Relaxed surfaces of TaC2Ti2O3LiMg (P3m1)

Miller indices refer to the conventional cell with roughly a = 3.1 Å, c = 12.4 Å. A slab's termination, or an adsorbate's site, needn't be the most stable one. Unless it was free, the lattice is the bulk crystal's, which may come from another functional.

A (0001) slab (2 C, 1 Li, 1 Mg, 3 O, 1 Ta and 2 Ti atoms), relaxed in r2SCAN with the first 4 atoms held:
10
Lattice="3.0542 0 0 -1.5271 2.6451 0 0 0 25.6331" pbc="T T F"
O 0 0 10.891
Ti 0 1.763 12.16
C 1.527 0.882 13.283
Ta 0 0 14.608
Li 0 0 7.618
O 0 1.763 8.488
Mg 1.527 0.882 9.575
C 0 1.763 15.938
Ti 1.527 0.882 17.231
O 0 0 18.12

A (01-14) slab (12 C, 6 Li, 6 Mg, 18 O, 6 Ta and 12 Ti atoms), relaxed in r2SCAN with the first 20 atoms held:
60
Lattice="3.0542 0 0 0 16.4856 0 0 0 25.9233" pbc="T T F"
Ti 0 6.471 11.507
O 1.527 7.828 11.521
C 1.527 4.98 11.604
Ta 0 3.389 11.787
Ti 0 0.379 12.006
C 1.527 1.806 11.961
O 1.527 15.326 12.144
Li 0 10.989 12.324
O 1.527 12.35 12.335
Mg 0 13.66 12.388
Ti 1.527 8.168 13.535
O 0 9.525 13.549
C 0 6.678 13.633
Ta 1.527 5.086 13.815
Ti 1.527 2.077 14.034
C 0 3.504 13.99
O 0 0.538 14.172
Li 1.527 12.687 14.352
O 0 14.047 14.364
Mg 1.527 15.358 14.416
C 1.527 1.504 7.487
O 1.527 4.341 7.499
Ti 0 3.009 7.582
C 1.527 14.857 7.814
Ta 0 16.435 7.822
O 1.527 12.042 8.233
Ti 0 13.482 8.18
Li 0 7.808 8.369
O 1.527 9.042 8.37
Mg 0 10.319 8.405
Ti 1.527 4.793 9.413
O 0 6.137 9.466
C 0 3.265 9.577
Ta 1.527 1.661 9.786
C 0 0.113 9.909
Ti 1.527 15.183 10.018
O 0 13.652 10.144
Li 1.527 9.306 10.328
O 0 10.661 10.389
Mg 1.527 11.926 10.39
Ti 0 9.804 15.548
O 1.527 11.23 15.58
C 1.527 8.368 15.717
Ta 0 6.786 15.828
Ti 0 3.784 16.037
C 1.527 5.212 16.029
O 1.527 2.211 16.186
Mg 0 0.566 16.373
Li 0 14.311 16.425
O 1.527 15.731 16.42
Ti 1.527 11.555 17.431
O 0 12.755 17.585
Ta 1.527 8.503 17.804
C 0 10.036 17.758
Ti 1.527 5.475 18.029
C 0 6.922 18.143
O 0 3.876 18.205
Mg 1.527 2.311 18.289
Li 1.527 16.235 18.331
O 0 0.989 18.376

A (01-13) slab (10 C, 5 Li, 5 Mg, 15 O, 5 Ta and 10 Ti atoms), relaxed in r2SCAN with the first 12 atoms held:
50
Lattice="3.0542 0 0 -1.5271 14.9265 0 0 0 24.8763" pbc="T T F"
O 1.527 4.427 10.705
Li 0 7.45 11.931
O 1.527 8.796 12.127
O 1.527 11.771 12.342
Mg 0 10.088 12.357
Ti 0 13.314 12.414
Ta 1.527 1.399 12.606
C 0 3.001 12.642
C 1.527 14.734 12.564
Ti 1.527 4.49 12.747
O 0 5.833 12.946
Li 1.527 8.856 14.171
Li 0 4.826 7.683
O 1.527 6.05 7.772
Mg 0 7.32 7.963
O 1.527 9.048 8.015
C 1.527 11.9 7.982
C 0 0.138 8.08
Ti 0 10.491 8.161
Ta 0 13.463 8.208
Ti 1.527 1.597 8.386
O 0 2.991 8.434
Li 1.527 6.074 9.747
O 0 7.391 9.973
Mg 1.527 8.651 10.143
O 0 10.389 10.128
Ti 1.527 11.927 10.223
C 0 13.337 10.3
C 1.527 1.576 10.396
Ta 1.527 14.886 10.378
Ti 0 3.094 10.516
O 0 10.184 14.365
Mg 1.527 11.445 14.614
O 0 13.187 14.565
Ti 1.527 14.729 14.637
C 1.527 1.221 14.808
Ta 0 2.81 14.828
C 1.527 4.394 14.935
Ti 0 5.838 14.957
O 1.527 7.24 15.184
O 1.527 11.677 16.611
Li 0 10.288 16.671
Mg 0 12.944 16.682
Ti 1.527 1.208 16.827
O 1.527 14.558 16.786
Ta 1.527 4.244 17.017
C 0 2.633 17.136
Ti 1.527 7.327 17.058
C 0 5.759 17.171
O 0 8.461 17.369
